Relaxed surfaces of HfZr3N (Pmn21)

Miller indices refer to the conventional cell with roughly a = 6.6 Å, b = 5.7 Å, c = 5.2 Å. A slab's termination, or an adsorbate's site, needn't be the most stable one. Unless it was free, the lattice is the bulk crystal's, which may come from another functional.

A (010) slab (6 Hf, 6 N and 18 Zr atoms), relaxed in r2SCAN:
30
Lattice="5.1901 0 0 0 6.5343 0 0 0 30.0398" pbc="T T F"
Zr 2.701 0 7.56
Hf 2.537 3.267 7.611
Zr 0.009 1.629 8.532
Zr 0.009 4.905 8.532
N 1.329 3.267 9.334
N 3.901 0 9.367
Zr 2.603 1.626 10.242
Zr 2.603 4.908 10.242
Hf 5.18 0 11.205
Zr 0.029 3.267 11.217
Zr 2.628 0 13.165
Hf 2.582 3.267 13.186
Zr 0.007 1.634 14.149
Zr 0.007 4.9 14.149
N 3.911 0 15.038
N 1.316 3.267 15.002
Zr 2.602 1.633 15.891
Zr 2.602 4.902 15.891
Hf 5.177 0 16.854
Zr 0.033 3.267 16.875
Zr 2.624 0 18.823
Hf 2.585 3.267 18.834
Zr 0.008 1.641 19.797
Zr 0.008 4.894 19.797
N 3.924 0 20.705
N 1.306 3.267 20.672
Zr 2.604 1.638 21.508
Zr 2.604 4.896 21.508
Hf 5.132 0 22.428
Zr 0.106 3.267 22.48

A (211) slab (20 Hf, 20 N and 60 Zr atoms), relaxed in r2SCAN with the first 26 atoms held:
100
Lattice="10.0845 0 0 1.0167 15.3287 0 0 0 27.4228" pbc="T T F"
N 6.472 0.787 12.469
N 6.98 8.451 12.469
Hf 0.229 1 13.504
Zr 2.937 3.018 13.461
Zr 5.513 4.879 13.517
Zr 8.231 6.85 13.459
Hf 0.737 8.665 13.504
Zr 3.445 10.682 13.461
Zr 6.022 12.543 13.517
Zr 8.739 14.514 13.459
N 10.45 6.487 13.698
N 10.959 14.151 13.698
Hf 4.798 0.409 13.874
Zr 7.367 2.253 13.939
Zr 10.059 4.259 13.905
Zr 2.577 6.085 13.937
Hf 5.306 8.073 13.874
Zr 7.875 9.917 13.939
Zr 10.568 11.924 13.905
Zr 3.085 13.75 13.937
N 3.801 4.478 14.954
N 4.309 12.143 14.954
Zr 5.052 2.877 15.943
Zr 10.35 6.709 15.946
Zr 5.56 10.542 15.943
Zr 10.858 14.374 15.946
Zr 4.625 14.661 8.54
Zr 8.742 3.303 8.618
Zr 1.239 5.23 8.621
N 6.214 6.795 8.611
Zr 4.008 7.092 8.647
Hf 6.556 8.906 8.639
Zr 9.299 10.912 8.615
N 6.81 14.403 8.579
Hf 6.092 1.216 8.668
Zr 1.768 12.768 8.676
N 2.331 0.879 8.778
Hf 0.359 0.663 9.045
Zr 3.21 2.723 8.989
Zr 5.947 4.581 8.971
Zr 8.417 6.37 9.025
Zr 3.656 10.175 9.015
Zr 6.502 12.173 8.982
Zr 8.948 13.978 9.022
Hf 1.034 8.309 9.099
N 9.638 4.779 9.993
N 10.176 12.393 10.012
Hf 3.931 12.631 10.947
Zr 8.127 1.212 11.018
Zr 0.795 3.208 11
Hf 3.412 5.034 10.981
Zr 6.124 6.958 11.014
Zr 8.657 8.861 10.991
Zr 1.34 10.803 11.009
Zr 6.638 14.6 11.011
N 3.023 2.801 11.173
N 3.564 10.447 11.216
Zr 2.664 0.557 11.265
Zr 5.255 2.403 11.445
Hf 7.97 4.405 11.41
Zr 3.177 8.221 11.42
Zr 5.766 10.051 11.448
Hf 8.494 12.035 11.395
Zr 0.46 6.239 11.462
Zr 0.973 13.886 11.46
Zr 2.321 0.927 15.981
Hf 7.625 4.706 15.999
Zr 2.848 8.554 15.967
N 7.262 2.531 16.178
N 7.801 10.182 16.224
Hf 8.14 12.37 16.157
Zr 6.878 0.292 16.442
Zr 9.473 2.151 16.388
Hf 2.168 4.108 16.42
Zr 4.7 5.969 16.378
Zr 7.403 7.896 16.413
Zr 10.026 9.752 16.388
Hf 2.7 11.762 16.397
Zr 5.207 13.667 16.38
N 0.614 0.551 17.398
N 1.16 8.174 17.42
Zr 9.765 4.656 18.345
Hf 4.329 0.77 18.394
Zr 7.11 2.72 18.381
Zr 2.415 6.591 18.369
Hf 4.88 8.362 18.399
Zr 7.582 10.206 18.406
Zr 10.461 12.289 18.401
Zr 2.903 14.316 18.37
N 8.449 12.062 18.518
Hf 9.069 0.184 18.705
Zr 1.525 2.047 18.761
Zr 4.263 4.04 18.797
Zr 6.818 5.883 18.752
N 4.635 6.232 18.774
Hf 9.601 7.753 18.754
Zr 2.091 9.655 18.772
Zr 4.722 11.738 18.763
N 5.049 13.965 18.808
Zr 7.22 13.631 18.853

A (021) slab (10 Hf, 10 N and 30 Zr atoms), relaxed in r2SCAN with the first 20 atoms held:
50
Lattice="6.5343 0 0 0 11.8242 0 0 0 26.4375" pbc="T T F"
N 3.267 11.634 11.481
Hf 0 9.579 12.471
Zr 3.267 9.609 12.511
Zr 1.635 3.626 12.589
Zr 4.899 3.626 12.589
N 0 2.072 12.751
Zr 1.632 0.514 12.875
Zr 4.902 0.514 12.875
Hf 3.267 6.349 12.973
Zr 0 6.398 12.978
N 3.267 4.366 13.967
Hf 0 2.311 14.956
Zr 3.267 2.341 14.996
Zr 1.635 8.182 15.075
Zr 4.899 8.182 15.075
N 0 6.629 15.237
Zr 1.632 5.07 15.361
Zr 4.902 5.07 15.361
Hf 3.267 10.905 15.459
Zr 0 10.955 15.463
Zr 3.267 0.471 7.615
Hf 0 0.536 7.701
N 0 4.783 7.694
Zr 1.63 6.298 7.703
Zr 4.904 6.298 7.703
Zr 1.548 3.187 8.056
Zr 4.986 3.187 8.056
Hf 3.267 9.035 8.063
Zr 0 9.097 8.067
N 3.267 7.065 8.989
Hf 0 5.033 10.028
Zr 3.267 5.029 10.006
Zr 1.632 10.909 10.073
Zr 4.902 10.909 10.073
N 0 9.329 10.277
Zr 1.635 7.774 10.394
Zr 4.899 7.774 10.394
Zr 0 1.848 10.512
Hf 3.267 1.769 10.453
N 3.267 8.932 16.448
Hf 0 6.877 17.388
Zr 3.267 6.975 17.444
Zr 1.571 0.903 17.495
Zr 4.964 0.903 17.495
Zr 0 3.703 17.703
Zr 1.631 9.656 17.781
Zr 4.903 9.656 17.781
N 0 11.118 17.847
Hf 3.267 3.845 17.922
N 3.267 1.911 18.166

A (001) slab (6 Hf, 6 N and 18 Zr atoms), relaxed in r2SCAN with the first 10 atoms held:
30
Lattice="5.6625 0 0 0 6.5343 0 0 0 29.2861" pbc="T T F"
N 2.815 3.267 12.69
Zr 0.974 0 14.001
Zr 3.702 1.632 13.976
Hf 0.994 3.267 13.955
Zr 3.702 4.902 13.976
N 2.847 0 15.285
Hf 4.668 0 16.55
Zr 1.96 1.635 16.571
Zr 4.689 3.267 16.596
Zr 1.96 4.899 16.571
N 2.736 3.267 7.871
Zr 3.639 1.636 8.721
Zr 3.639 4.899 8.721
Hf 0.956 3.267 8.8
Zr 1 0 8.907
N 2.838 0 10.11
Hf 4.661 0 11.289
Zr 1.968 1.644 11.373
Zr 4.661 3.267 11.362
Zr 1.968 4.89 11.373
N 2.828 3.267 17.887
Zr 3.706 1.637 19.195
Hf 1.043 3.267 19.225
Zr 3.706 4.897 19.195
Zr 0.98 0 19.252
N 2.865 0 20.472
Zr 4.772 3.267 21.612
Hf 4.663 0 21.669
Zr 1.943 1.585 21.745
Zr 1.943 4.949 21.745
